Relaxed structures from a DFT study of Si on B's site at the coherent twin boundary on (111) in BP (F-43m); a rotation twin

They can include metastable forms, forms that only their symmetry keeps from distorting, and reference structures, such as a clean host or a free molecule. Many lattices were held, and may come from another functional. Learned potentials proposed many of the starting structures, and made any amorphous part.

A periodic cell with the fault and a point defect at one site (167 B, 168 P and 1 Si atoms, charge +1), relaxed in r2SCAN:
336
Lattice="9.6139 -5.5506 0 0 11.1011 0 0 0 36.678" pbc="T T T"
P 4.801 -2.772 1.918
P 8.01 -2.775 1.922
P 0 -0.001 1.925
P 3.206 0.001 1.922
P 6.409 0 1.925
P 1.604 2.776 1.922
P 4.812 2.778 1.918
P 8.011 2.773 1.922
P 0 5.544 1.918
P 3.204 5.55 1.925
P 6.407 5.551 1.922
P 1.602 8.324 1.922
B 6.401 -3.696 2.565
B 1.603 -0.926 2.577
B 4.806 -0.924 2.579
B 8.011 -0.926 2.579
B 6.41 1.85 2.579
B 0 1.851 2.577
B 3.212 1.855 2.565
B 1.602 4.624 2.579
B 4.807 4.626 2.579
B 8.01 4.625 2.577
B 0 7.391 2.565
B 3.203 7.4 2.579
P 1.609 -0.93 4.539
P 4.806 -0.923 4.541
P 8.009 -0.927 4.541
P 6.411 1.849 4.541
P -0.001 1.858 4.539
P 3.222 1.86 4.518
P 1.603 4.623 4.542
P 4.806 4.627 4.541
P 8.003 4.621 4.539
P -0.001 7.379 4.518
P 3.201 7.399 4.541
P 6.39 7.411 4.518
B 7.99 -4.614 5.158
B 3.207 -1.852 5.201
B 6.405 -1.847 5.199
B 1.623 0.937 5.159
B 4.811 0.925 5.199
B 8.009 0.92 5.199
B -0.001 3.703 5.201
B 3.207 3.703 5.199
B 6.405 3.698 5.201
B 1.603 6.471 5.199
B 4.801 6.476 5.199
B -0.001 9.226 5.158
P 7.847 -4.532 7.102
P 1.764 1.018 7.102
P 9.613 3.512 7.102
P 6.389 -1.83 7.166
P 9.613 -1.848 7.163
P 4.832 0.931 7.165
P 8.002 0.898 7.166
P 3.222 3.721 7.166
P 6.405 3.698 7.163
P 1.609 6.449 7.166
P 4.778 6.481 7.166
P 3.206 9.248 7.163
B 4.803 -2.774 7.831
B 7.988 -2.732 7.833
B 3.252 -0.002 7.833
B 6.408 0 7.832
B 9.613 -0.004 7.832
B 7.985 2.733 7.833
B 1.624 2.817 7.833
B 4.809 2.777 7.831
B 6.359 5.548 7.833
B 3.203 5.55 7.832
Si 9.612 5.55 7.837
B 1.627 8.284 7.833
P 4.805 -2.775 9.819
P 8.005 -2.768 9.824
P 3.212 0.001 9.824
P 6.408 0 9.82
P 9.612 -0.001 9.819
P 1.606 2.782 9.824
P 4.806 2.775 9.819
P 8.006 2.768 9.824
P 3.203 5.55 9.82
P 6.399 5.551 9.824
P 1.605 8.318 9.824
P 9.612 -5.55 10.02
B 7.98 -4.608 10.518
B 3.205 -1.851 10.48
B 6.404 -1.848 10.484
B 9.612 -1.849 10.48
B 1.631 0.942 10.518
B 4.809 0.928 10.484
B 8.011 0.921 10.484
B 3.207 3.702 10.484
B 6.406 3.7 10.48
B 9.613 3.665 10.518
B 1.6 6.471 10.484
B 4.801 6.479 10.484
P 3.204 -1.85 12.444
P 6.405 -1.848 12.446
P 9.613 -1.849 12.444
P 4.808 0.927 12.446
P 8.01 0.922 12.446
P 3.206 3.703 12.446
P 6.407 3.7 12.444
P 1.601 6.473 12.446
P 4.803 6.477 12.446
P 7.995 -4.616 12.472
P 1.616 0.934 12.472
P 9.613 3.684 12.472
B 6.397 -3.694 13.11
B 9.613 -3.696 13.103
B 1.604 -0.927 13.103
B 4.805 -0.923 13.097
B 8.009 -0.926 13.097
B 9.612 1.838 13.11
B 3.214 1.857 13.11
B 6.41 1.85 13.097
B 1.602 4.624 13.097
B 4.806 4.627 13.097
B 8.007 4.624 13.103
B 3.201 7.401 13.097
P 6.403 -3.697 15.068
P 1.603 -0.925 15.065
P 4.806 -0.924 15.06
P 8.01 -0.925 15.06
P 9.613 1.845 15.068
P -0.001 1.852 15.065
P 3.209 1.854 15.068
P 6.409 1.851 15.061
P 1.602 4.625 15.06
P 4.807 4.627 15.06
P 8.009 4.625 15.064
P 3.203 7.401 15.06
B 4.803 -2.773 15.716
B 8.009 -2.774 15.714
B -0.001 0.001 15.712
B 3.205 0.001 15.714
B 6.408 0 15.711
B 9.613 -0.003 15.715
B 1.603 2.777 15.714
B 4.809 2.778 15.715
B 8.011 2.774 15.714
B 3.204 5.551 15.711
B 6.407 5.552 15.714
B 1.601 8.325 15.714
P 4.805 -2.773 17.676
P 8.011 -2.774 17.675
P 0 0.001 17.674
P 3.205 0.001 17.676
P 6.409 0.001 17.674
P 1.602 2.777 17.676
P 4.808 2.777 17.676
P 8.011 2.776 17.676
P 0 5.55 17.676
P 3.204 5.552 17.674
P 6.408 5.552 17.675
P 1.602 8.326 17.675
B 8.011 -4.624 18.325
B 3.203 -1.849 18.327
B 6.408 -1.849 18.326
B 1.602 0.926 18.325
B 4.807 0.926 18.326
B 8.011 0.925 18.326
B 0 3.701 18.327
B 3.205 3.702 18.326
B 6.41 3.702 18.327
B 1.602 6.476 18.326
B 4.806 6.477 18.326
B 0 9.252 18.325
P 8.012 -4.624 20.287
P 3.204 -1.849 20.288
P 6.409 -1.849 20.287
P 1.602 0.926 20.287
P 4.807 0.926 20.287
P 8.012 0.926 20.287
P 0 3.701 20.288
P 3.205 3.702 20.287
P 6.41 3.702 20.288
P 1.602 6.476 20.287
P 4.807 6.477 20.287
P 0 9.252 20.287
B 6.409 -3.699 20.938
B 1.602 -0.924 20.938
B 4.807 -0.924 20.938
B 8.011 -0.924 20.938
B 0 1.851 20.938
B 3.205 1.851 20.938
B 6.41 1.851 20.938
B 1.602 4.626 20.938
B 4.807 4.627 20.938
B 8.012 4.627 20.938
B 0 7.402 20.938
B 3.205 7.402 20.938
P 6.41 -3.699 22.899
P 1.603 -0.924 22.899
P 4.808 -0.923 22.899
P 8.012 -0.924 22.899
P 0.001 1.851 22.899
P 3.206 1.852 22.899
P 6.41 1.852 22.899
P 1.603 4.627 22.899
P 4.808 4.627 22.899
P 8.013 4.627 22.899
P 0.001 7.402 22.899
P 3.205 7.402 22.899
B 4.808 -2.774 23.55
B 8.012 -2.774 23.55
B 0.001 0.001 23.551
B 3.206 0.002 23.55
B 6.41 0.002 23.55
B 1.603 2.777 23.55
B 4.808 2.777 23.55
B 8.013 2.777 23.55
B 0.001 5.552 23.55
B 3.205 5.552 23.55
B 6.41 5.552 23.55
B 1.603 8.327 23.55
P 4.808 -2.774 25.51
P 8.013 -2.774 25.51
P 0.001 0.001 25.51
P 3.206 0.001 25.51
P 6.41 0.002 25.51
P 1.604 2.777 25.51
P 4.808 2.777 25.51
P 8.013 2.777 25.51
P 0.001 5.552 25.51
P 3.206 5.552 25.51
P 6.41 5.552 25.51
P 1.604 8.327 25.51
B 8.013 -4.624 26.163
B 3.206 -1.849 26.163
B 6.41 -1.849 26.163
B 1.604 0.927 26.163
B 4.808 0.927 26.163
B 8.013 0.926 26.163
B 0.001 3.702 26.163
B 3.206 3.702 26.163
B 6.41 3.702 26.163
B 1.603 6.477 26.163
B 4.808 6.477 26.163
B 0.001 9.252 26.163
P 8.013 -4.624 28.147
P 3.206 -1.849 28.147
P 6.411 -1.849 28.147
P 1.604 0.926 28.147
P 4.808 0.926 28.147
P 8.013 0.926 28.147
P 0.001 3.701 28.147
P 3.206 3.701 28.147
P 6.411 3.701 28.147
P 1.604 6.477 28.147
P 4.808 6.477 28.147
P 0.001 9.252 28.147
B 4.808 -2.774 28.804
B 8.013 -2.774 28.804
B 0.001 0.001 28.803
B 3.206 0.001 28.804
B 6.411 0.001 28.804
B 1.604 2.776 28.804
B 4.808 2.776 28.804
B 8.013 2.776 28.804
B 0.001 5.551 28.804
B 3.206 5.551 28.804
B 6.411 5.552 28.804
B 1.604 8.327 28.804
P 4.808 -2.775 30.761
P 8.013 -2.775 30.762
P 0.001 0.001 30.76
P 3.206 0.001 30.761
P 6.41 0.001 30.761
P 1.604 2.776 30.762
P 4.808 2.776 30.762
P 8.013 2.776 30.762
P 0.001 5.551 30.762
P 3.206 5.551 30.761
P 6.41 5.551 30.761
P 1.603 8.327 30.762
B 6.41 -3.7 31.414
B 1.603 -0.924 31.413
B 4.808 -0.924 31.414
B 8.013 -0.924 31.414
B 0.001 1.851 31.413
B 3.206 1.851 31.414
B 6.41 1.851 31.414
B 1.604 4.626 31.414
B 4.808 4.626 31.414
B 8.013 4.626 31.413
B 0.001 7.402 31.414
B 3.206 7.401 31.414
P 6.41 -3.7 33.374
P 1.603 -0.924 33.373
P 4.808 -0.924 33.374
P 8.012 -0.924 33.374
P 0.001 1.85 33.373
P 3.206 1.851 33.374
P 6.41 1.851 33.374
P 1.603 4.626 33.374
P 4.808 4.626 33.374
P 8.013 4.626 33.373
P 0.001 7.401 33.374
P 3.206 7.401 33.374
B 8.013 -4.625 34.027
B 3.205 -1.849 34.025
B 6.41 -1.849 34.027
B 1.603 0.925 34.027
B 4.808 0.926 34.027
B 8.012 0.926 34.027
B 0.001 3.7 34.025
B 3.206 3.701 34.027
B 6.411 3.701 34.025
B 1.603 6.476 34.027
B 4.808 6.476 34.027
B 0.001 9.252 34.027
P 8.012 -4.625 35.987
P 3.204 -1.849 35.984
P 6.409 -1.85 35.987
P 1.603 0.925 35.988
P 4.808 0.926 35.987
P 8.012 0.925 35.987
P 0 3.699 35.984
P 3.206 3.701 35.987
P 6.411 3.701 35.984
P 1.603 6.475 35.987
P 4.807 6.476 35.987
P 0 9.251 35.988
B 4.805 -2.774 36.638
B 8.012 -2.775 36.64
B 0.001 0 36.642
B 3.205 0 36.64
B 6.41 0 36.642
B 1.603 2.775 36.64
B 4.81 2.777 36.638
B 8.012 2.776 36.64
B 0 5.547 36.638
B 3.205 5.551 36.642
B 6.41 5.551 36.64
B 1.603 8.326 36.64

A periodic cell with the fault and a point defect at one site (167 B, 168 P and 1 Si atoms, charge +1), relaxed in r2SCAN:
336
Lattice="9.6139 -5.5506 0 0 11.1011 0 0 0 36.678" pbc="T T T"
P 4.806 -2.775 1.923
P 8.011 -2.775 1.925
P 0 0 1.926
P 3.205 0 1.926
P 6.408 0.001 1.923
P 1.602 2.776 1.926
P 4.807 2.776 1.925
P 8.012 2.776 1.923
P -0.001 5.55 1.923
P 3.205 5.55 1.923
P 6.409 5.551 1.923
P 1.602 8.326 1.925
B 6.408 -3.699 2.577
B 1.602 -0.924 2.58
B 4.807 -0.925 2.578
B 8.01 -0.924 2.577
B 0 1.85 2.58
B 3.204 1.85 2.58
B 6.41 1.851 2.577
B 1.602 4.626 2.578
B 4.808 4.627 2.577
B 8.011 4.625 2.578
B 0 7.4 2.577
B 3.204 7.4 2.577
P 6.406 -3.699 4.536
P 9.612 -3.699 4.541
P 4.808 -0.926 4.537
P 8.009 -0.923 4.536
P 3.206 1.851 4.54
P 6.412 1.852 4.536
P 1.602 4.627 4.537
P 4.81 4.628 4.536
P 8.01 4.625 4.537
P 0 7.397 4.536
P 3.205 7.398 4.536
P 1.602 10.175 4.541
B 6.409 -1.85 5.195
B 9.61 -1.846 5.187
B 1.603 0.926 5.198
B 4.812 0.926 5.187
B 8.012 0.925 5.193
B 3.209 3.705 5.187
B 6.409 3.7 5.195
B 9.613 3.695 5.187
B 1.602 6.476 5.195
B 4.807 6.476 5.193
B 8.006 6.477 5.187
B 3.206 9.246 5.187
P 9.604 -1.84 7.142
P 4.822 0.928 7.142
P 3.215 3.711 7.142
P 9.61 3.686 7.142
P 7.998 6.478 7.142
P 3.21 9.237 7.142
P 6.41 -1.851 7.157
P 1.603 0.925 7.163
P 8.012 0.925 7.154
P 6.409 3.7 7.157
P 1.602 6.476 7.157
P 4.807 6.475 7.154
B 8.013 -2.776 7.813
B 3.228 -0.013 7.775
B 6.415 -0.001 7.817
B 9.612 0.006 7.817
B 1.603 2.802 7.775
B 4.806 2.774 7.812
B 8.008 2.77 7.817
B 6.404 5.549 7.817
B 9.591 5.537 7.775
B 3.207 5.556 7.817
B 1.603 8.327 7.813
B 4.811 8.321 7.817
P 3.369 -0.095 9.74
P 1.603 2.966 9.74
P 9.45 5.455 9.74
P 8.009 -2.774 9.801
P 6.438 -0.004 9.808
P 9.603 0.026 9.808
P 4.81 2.777 9.8
P 7.994 2.753 9.808
P 6.381 5.547 9.808
P 3.215 5.577 9.808
P 1.603 8.323 9.8
P 4.825 8.304 9.808
B 6.412 -1.852 10.474
B 9.585 -1.81 10.477
Si 1.602 0.926 10.471
B 4.856 0.929 10.477
B 8.011 0.925 10.479
B 3.234 3.741 10.477
B 6.407 3.699 10.474
B 9.594 3.656 10.477
B 1.602 6.479 10.474
B 4.807 6.476 10.479
B 7.963 6.48 10.477
B 3.225 9.207 10.477
P 3.213 -1.855 12.443
P 6.413 -1.852 12.437
P 4.815 0.921 12.443
P 8.012 0.925 12.441
P 0 3.71 12.443
P 3.205 3.71 12.443
P 6.406 3.699 12.437
P 9.606 3.696 12.443
P 1.603 6.479 12.437
P 4.807 6.476 12.441
P 8.004 6.471 12.443
P 1.602 0.925 12.637
B 6.407 -3.699 13.097
B 9.583 -3.682 13.131
B 4.812 -0.928 13.096
B 8.009 -0.924 13.097
B 3.235 1.868 13.131
B 6.412 1.852 13.097
B 1.602 4.631 13.096
B 4.81 4.627 13.097
B 8.007 4.623 13.096
B 0 7.398 13.097
B 3.205 7.398 13.097
B 1.602 10.141 13.131
P 6.408 -3.699 15.062
P 9.599 -3.691 15.087
P 4.809 -0.926 15.061
P 8.01 -0.924 15.062
P 3.22 1.859 15.087
P 6.411 1.851 15.062
P 1.603 4.628 15.061
P 4.809 4.627 15.062
P 8.01 4.624 15.061
P 0 7.399 15.062
P 3.205 7.399 15.062
P 1.603 10.159 15.087
B 4.806 -2.776 15.714
B 8.001 -2.769 15.727
B 3.208 -0.002 15.718
B 6.409 0.001 15.714
B 1.602 2.78 15.718
B 4.818 2.782 15.727
B 8.013 2.775 15.714
B -0.001 5.55 15.714
B 9.61 5.549 15.718
B 3.206 5.55 15.714
B 6.41 5.552 15.714
B 1.602 8.314 15.727
P 4.807 -2.775 17.677
P 8.007 -2.772 17.685
P 3.206 -0.001 17.681
P 6.409 0.001 17.677
P 1.602 2.777 17.68
P 4.812 2.778 17.685
P 8.012 2.776 17.677
P 0 5.551 17.677
P 3.205 5.551 17.677
P 6.41 5.551 17.677
P 9.613 5.55 17.68
P 1.602 8.321 17.685
B 8.01 -4.625 18.33
B 6.406 -1.848 18.332
B 9.612 -1.849 18.33
B 1.602 0.925 18.328
B 4.808 0.926 18.33
B 8.011 0.925 18.328
B 3.206 3.702 18.33
B 6.412 3.702 18.332
B 1.602 6.472 18.332
B 4.807 6.476 18.328
B 0 9.25 18.33
B 3.205 9.25 18.331
P 8.011 -4.625 20.292
P 3.204 -1.85 20.292
P 6.407 -1.849 20.293
P 1.602 0.926 20.291
P 4.807 0.926 20.292
P 8.011 0.926 20.29
P -0.001 3.701 20.292
P 3.204 3.701 20.292
P 6.41 3.702 20.293
P 1.602 6.474 20.293
P 4.807 6.476 20.29
P 0 9.251 20.292
B 6.408 -3.7 20.942
B 1.602 -0.925 20.942
B 4.806 -0.924 20.944
B 8.01 -0.924 20.942
B 0 1.851 20.942
B 3.204 1.851 20.942
B 6.409 1.851 20.942
B 1.602 4.625 20.944
B 4.807 4.626 20.942
B 8.012 4.626 20.944
B -0.001 7.401 20.942
B 3.204 7.4 20.942
P 6.408 -3.7 22.903
P 1.602 -0.925 22.903
P 4.806 -0.924 22.904
P 8.011 -0.924 22.903
P 0 1.851 22.903
P 3.204 1.851 22.903
P 6.409 1.851 22.903
P 1.602 4.626 22.904
P 4.807 4.626 22.903
P 8.012 4.626 22.904
P -0.001 7.401 22.903
P 3.204 7.401 22.904
B 4.806 -2.775 23.555
B 8.011 -2.775 23.554
B 0 0.001 23.555
B 3.204 0.001 23.555
B 6.408 0.001 23.555
B 1.602 2.775 23.555
B 4.806 2.776 23.554
B 8.011 2.776 23.555
B -0.001 5.551 23.555
B 3.204 5.551 23.555
B 6.409 5.551 23.555
B 1.602 8.326 23.554
P 4.806 -2.775 25.514
P 8.011 -2.775 25.514
P 0 0.001 25.515
P 3.204 0.001 25.514
P 6.409 0.001 25.514
P 1.602 2.776 25.514
P 4.806 2.776 25.514
P 8.011 2.776 25.514
P -0.001 5.551 25.514
P 3.204 5.551 25.514
P 6.409 5.551 25.514
P 1.602 8.326 25.514
B 8.011 -4.625 26.167
B 3.204 -1.85 26.167
B 6.408 -1.85 26.167
B 1.602 0.926 26.168
B 4.806 0.926 26.167
B 8.011 0.926 26.167
B -0.001 3.701 26.167
B 3.204 3.701 26.167
B 6.409 3.701 26.167
B 1.602 6.476 26.167
B 4.806 6.476 26.167
B -0.001 9.252 26.167
P 8.011 -4.625 28.151
P 3.204 -1.85 28.151
P 6.409 -1.85 28.151
P 1.602 0.926 28.151
P 4.806 0.926 28.151
P 8.011 0.926 28.151
P -0.001 3.701 28.151
P 3.204 3.701 28.151
P 6.409 3.701 28.151
P 1.602 6.476 28.151
P 4.806 6.476 28.151
P 0 9.251 28.151
B 4.806 -2.775 28.808
B 8.011 -2.775 28.808
B -0.001 0 28.808
B 3.204 0 28.808
B 6.409 0 28.808
B 1.602 2.776 28.808
B 4.807 2.776 28.808
B 8.011 2.776 28.808
B 0 5.551 28.808
B 3.204 5.551 28.807
B 6.409 5.551 28.808
B 1.602 8.326 28.808
P 4.806 -2.775 30.765
P 8.011 -2.775 30.765
P -0.001 0 30.765
P 3.204 0 30.765
P 6.409 0.001 30.765
P 1.602 2.776 30.765
P 4.806 2.776 30.765
P 8.011 2.776 30.765
P -0.001 5.551 30.765
P 3.204 5.551 30.765
P 6.409 5.551 30.765
P 1.602 8.326 30.765
B 6.409 -3.7 31.417
B 1.602 -0.924 31.417
B 4.807 -0.925 31.417
B 8.011 -0.925 31.417
B 0 1.851 31.417
B 3.204 1.851 31.417
B 6.409 1.851 31.417
B 1.602 4.626 31.417
B 4.806 4.626 31.417
B 8.011 4.626 31.417
B 0 7.401 31.417
B 3.204 7.401 31.417
P 6.408 -3.7 33.377
P 1.601 -0.924 33.377
P 4.806 -0.924 33.377
P 8.011 -0.924 33.377
P -0.001 1.851 33.377
P 3.204 1.851 33.377
P 6.408 1.851 33.377
P 1.602 4.626 33.377
P 4.806 4.626 33.377
P 8.011 4.626 33.377
P -0.001 7.402 33.377
P 3.204 7.402 33.377
B 8.011 -4.625 34.03
B 3.204 -1.849 34.03
B 6.409 -1.849 34.03
B 1.602 0.926 34.03
B 4.806 0.926 34.03
B 8.011 0.926 34.03
B -0.001 3.701 34.03
B 3.204 3.701 34.03
B 6.408 3.701 34.03
B 1.602 6.477 34.03
B 4.806 6.476 34.03
B -0.001 9.252 34.03
P 8.011 -4.625 35.99
P 3.204 -1.849 35.989
P 6.409 -1.85 35.99
P 1.602 0.926 35.99
P 4.806 0.926 35.99
P 8.011 0.925 35.989
P 0 3.7 35.989
P 3.204 3.7 35.99
P 6.409 3.701 35.99
P 1.602 6.476 35.99
P 4.807 6.476 35.989
P 0 9.251 35.99
B 4.806 -2.775 36.642
B 8.012 -2.775 36.643
B 0 0 36.643
B 3.204 0.001 36.643
B 6.409 0.001 36.642
B 1.602 2.776 36.643
B 4.806 2.776 36.643
B 8.012 2.776 36.642
B 0 5.551 36.642
B 3.204 5.551 36.642
B 6.409 5.551 36.642
B 1.602 8.327 36.643

A periodic cell with the fault and a point defect at one site (167 B, 168 P and 1 Si atoms, charge +1), relaxed in r2SCAN:
336
Lattice="9.6139 -5.5506 0 0 11.1011 0 0 0 36.678" pbc="T T T"
P 7.993 -2.764 1.902
P 3.211 -0.004 1.922
P 6.409 0.003 1.925
P 9.611 -0.001 1.925
P 1.602 2.784 1.922
P 4.824 2.786 1.902
P 8.013 2.775 1.925
P 9.606 5.547 1.922
P 3.206 5.55 1.925
P 6.409 5.553 1.925
P 1.602 8.305 1.902
P 4.804 8.325 1.925
B 9.592 -3.688 2.541
B 3.225 1.863 2.541
B 1.602 10.152 2.541
B 6.405 -3.699 2.583
B 4.81 -0.926 2.584
B 8.008 -0.921 2.583
B 9.612 1.847 2.583
B 6.413 1.852 2.583
B 1.602 4.63 2.584
B 4.809 4.629 2.583
B 8.008 4.624 2.584
B 3.206 7.397 2.583
P 9.452 -3.606 4.485
P 4.811 -0.927 4.547
P 3.366 1.944 4.485
P 1.602 4.631 4.547
P 8.007 4.624 4.547
P 1.602 9.988 4.485
P 7.993 -0.905 4.55
P 9.604 1.824 4.551
P 6.436 1.856 4.551
P 4.825 4.646 4.55
P 3.214 7.375 4.551
P 6.382 7.406 4.55
B 6.407 -1.849 5.215
B 9.593 -1.806 5.216
Si 1.602 0.925 5.213
B 4.855 0.922 5.216
B 8.011 0.925 5.215
B 3.225 3.745 5.216
B 6.411 3.702 5.215
B 9.586 3.661 5.216
B 1.602 6.474 5.214
B 4.807 6.476 5.215
B 7.963 6.473 5.216
B 3.232 9.211 5.216
P 8.004 -4.621 7.183
P 6.407 -1.849 7.178
P 9.607 -1.846 7.183
P 4.814 0.93 7.184
P 8.012 0.925 7.178
P 3.212 3.705 7.183
P 6.412 3.702 7.179
P 1.602 6.473 7.178
P 4.807 6.476 7.178
P 0 9.242 7.184
P 3.204 9.243 7.184
P 1.602 0.926 7.376
B 4.809 -2.777 7.838
B 8.008 -2.773 7.84
B 6.412 0 7.838
B 4.811 2.778 7.84
B 8.01 2.773 7.838
B -0.001 5.553 7.838
B 3.206 5.554 7.838
B 6.407 5.551 7.838
B 1.602 8.322 7.84
B 3.233 -0.016 7.873
B 1.603 2.809 7.873
B 9.585 5.534 7.873
P 4.809 -2.777 9.826
P 8.011 -2.775 9.828
P 6.412 0 9.826
P 4.808 2.776 9.828
P 8.01 2.774 9.826
P 0 5.553 9.826
P 3.205 5.553 9.826
P 6.407 5.551 9.826
P 1.603 8.326 9.828
P 3.22 -0.008 9.852
P 1.603 2.792 9.852
P 9.6 5.543 9.852
B 6.409 -1.85 10.483
B 9.609 -1.844 10.492
B 1.603 0.925 10.488
B 4.815 0.927 10.492
B 8.012 0.925 10.483
B 3.21 3.706 10.492
B 6.41 3.701 10.483
B 9.612 3.693 10.492
B 1.603 6.476 10.483
B 4.807 6.476 10.483
B 8.004 6.478 10.492
B 3.207 9.244 10.492
P 8.009 -4.624 12.449
P 6.409 -1.849 12.444
P 9.611 -1.848 12.449
P 1.603 0.925 12.448
P 4.811 0.927 12.449
P 8.012 0.925 12.444
P 3.208 3.703 12.449
P 6.41 3.701 12.444
P 1.603 6.475 12.444
P 4.807 6.476 12.444
P 0 9.248 12.449
P 3.206 9.248 12.449
B 6.408 -3.699 13.097
B 4.808 -0.925 13.096
B 8.01 -0.924 13.097
B -0.001 1.851 13.096
B 3.207 1.851 13.096
B 6.412 1.852 13.098
B 1.603 4.626 13.096
B 4.809 4.627 13.097
B 8.011 4.626 13.096
B 0 7.399 13.098
B 3.205 7.399 13.098
B 1.603 10.175 13.096
P 6.409 -3.699 15.058
P 1.603 -0.925 15.058
P 4.808 -0.925 15.058
P 8.011 -0.924 15.058
P 0 1.851 15.058
P 3.205 1.851 15.058
P 6.411 1.851 15.058
P 1.603 4.626 15.058
P 4.808 4.626 15.058
P 8.012 4.625 15.058
P 0 7.4 15.059
P 3.205 7.4 15.058
B 4.807 -2.775 15.709
B 8.011 -2.775 15.709
B 0 0 15.708
B 3.205 0 15.708
B 6.409 0.001 15.709
B 1.603 2.776 15.708
B 4.808 2.776 15.709
B 8.012 2.775 15.709
B 0 5.55 15.709
B 3.205 5.55 15.709
B 6.41 5.551 15.709
B 1.603 8.325 15.709
P 4.807 -2.775 17.67
P 8.012 -2.775 17.67
P 0 0 17.67
P 3.205 0 17.67
P 6.41 0 17.67
P 1.603 2.776 17.67
P 4.807 2.775 17.67
P 8.012 2.775 17.67
P 0 5.551 17.67
P 3.205 5.551 17.67
P 6.41 5.551 17.67
P 1.603 8.326 17.67
B 8.012 -4.625 18.321
B 3.205 -1.85 18.321
B 6.41 -1.85 18.321
B 1.603 0.925 18.321
B 4.807 0.925 18.321
B 8.012 0.925 18.322
B 0 3.701 18.321
B 3.205 3.701 18.321
B 6.41 3.701 18.321
B 1.603 6.476 18.321
B 4.807 6.476 18.322
B 0 9.251 18.321
P 8.012 -4.625 20.282
P 3.205 -1.85 20.282
P 6.41 -1.85 20.282
P 1.603 0.925 20.282
P 4.807 0.926 20.282
P 8.012 0.925 20.282
P 0 3.701 20.282
P 3.205 3.701 20.282
P 6.41 3.701 20.282
P 1.603 6.476 20.282
P 4.807 6.476 20.282
P 0 9.251 20.282
B 6.41 -3.7 20.934
B 1.602 -0.925 20.934
B 4.807 -0.925 20.934
B 8.012 -0.925 20.934
B 0 1.85 20.934
B 3.205 1.85 20.934
B 6.409 1.85 20.934
B 1.603 4.626 20.934
B 4.807 4.626 20.934
B 8.012 4.626 20.934
B 0 7.401 20.934
B 3.205 7.401 20.934
P 6.409 -3.7 22.895
P 1.603 -0.925 22.894
P 4.807 -0.925 22.894
P 8.012 -0.925 22.895
P 0 1.851 22.894
P 3.205 1.851 22.894
P 6.409 1.851 22.895
P 1.603 4.626 22.894
P 4.807 4.626 22.895
P 8.012 4.626 22.894
P 0 7.401 22.894
P 3.205 7.401 22.894
B 4.807 -2.775 23.546
B 8.012 -2.775 23.546
B 0 0 23.546
B 3.205 0 23.546
B 6.409 0 23.546
B 1.602 2.775 23.546
B 4.807 2.775 23.546
B 8.012 2.776 23.546
B 0 5.551 23.546
B 3.205 5.551 23.546
B 6.409 5.551 23.546
B 1.602 8.326 23.546
P 4.807 -2.775 25.506
P 8.011 -2.775 25.506
P 0 0 25.505
P 3.205 0 25.505
P 6.409 0.001 25.506
P 1.602 2.776 25.505
P 4.807 2.776 25.506
P 8.012 2.776 25.506
P 0 5.551 25.505
P 3.205 5.551 25.506
P 6.409 5.551 25.506
P 1.602 8.326 25.506
B 8.012 -4.625 26.159
B 3.204 -1.85 26.159
B 6.409 -1.85 26.159
B 1.602 0.925 26.159
B 4.807 0.926 26.159
B 8.012 0.925 26.159
B 0 3.701 26.159
B 3.205 3.701 26.159
B 6.409 3.701 26.159
B 1.602 6.476 26.159
B 4.807 6.476 26.159
B 0 9.251 26.159
P 8.011 -4.625 28.143
P 3.204 -1.85 28.143
P 6.409 -1.85 28.143
P 1.602 0.925 28.142
P 4.806 0.926 28.143
P 8.011 0.925 28.143
P 0 3.701 28.143
P 3.204 3.701 28.143
P 6.409 3.701 28.143
P 1.602 6.476 28.143
P 4.807 6.476 28.143
P 0 9.251 28.143
B 4.807 -2.775 28.801
B 8.011 -2.775 28.801
B 0 0 28.8
B 3.204 0 28.8
B 6.409 0.001 28.801
B 1.602 2.775 28.8
B 4.807 2.776 28.801
B 8.011 2.776 28.801
B 0 5.551 28.801
B 3.205 5.551 28.801
B 6.409 5.551 28.801
B 1.602 8.326 28.801
P 4.806 -2.775 30.758
P 8.011 -2.775 30.758
P 0 0.001 30.757
P 3.204 0.001 30.757
P 6.409 0.001 30.758
P 1.602 2.775 30.757
P 4.806 2.776 30.758
P 8.011 2.776 30.758
P 0 5.551 30.758
P 3.204 5.551 30.758
P 6.409 5.551 30.758
P 1.602 8.326 30.758
B 6.409 -3.7 31.411
B 1.602 -0.924 31.411
B 4.806 -0.924 31.409
B 8.011 -0.924 31.411
B 0 1.851 31.411
B 3.204 1.851 31.411
B 6.409 1.851 31.411
B 1.602 4.625 31.41
B 4.807 4.626 31.411
B 8.012 4.626 31.41
B 0 7.401 31.411
B 3.204 7.401 31.411
P 6.408 -3.7 33.371
P 1.602 -0.925 33.371
P 4.805 -0.924 33.368
P 8.01 -0.924 33.371
P 0 1.85 33.371
P 3.204 1.85 33.371
P 6.409 1.851 33.371
P 1.602 4.624 33.368
P 4.807 4.626 33.371
P 8.012 4.627 33.368
P -0.001 7.401 33.371
P 3.204 7.4 33.371
B 8.011 -4.625 34.024
B 3.204 -1.85 34.023
B 6.406 -1.848 34.021
B 1.602 0.925 34.026
B 4.807 0.925 34.023
B 8.011 0.926 34.025
B -0.001 3.701 34.024
B 3.204 3.701 34.024
B 6.411 3.703 34.021
B 1.602 6.473 34.021
B 4.806 6.476 34.025
B -0.001 9.252 34.024
P 8.009 -4.624 35.983
P 6.403 -1.846 35.979
P 9.612 -1.849 35.983
P 1.602 0.925 35.987
P 4.808 0.927 35.983
P 8.011 0.926 35.986
P 3.206 3.702 35.983
P 6.414 3.704 35.979
P 1.602 6.47 35.979
P 4.806 6.476 35.986
P 0 9.25 35.983
P 3.204 9.249 35.983
B 9.613 -5.55 36.639
B 4.805 -2.774 36.64
B 8.003 -2.77 36.627
B 3.205 0 36.639
B 6.408 0.002 36.64
B 9.613 0 36.64
B 1.602 2.777 36.639
B 4.815 2.781 36.627
B 8.012 2.776 36.64
B 3.204 5.55 36.64
B 6.409 5.552 36.64
B 1.602 8.317 36.627
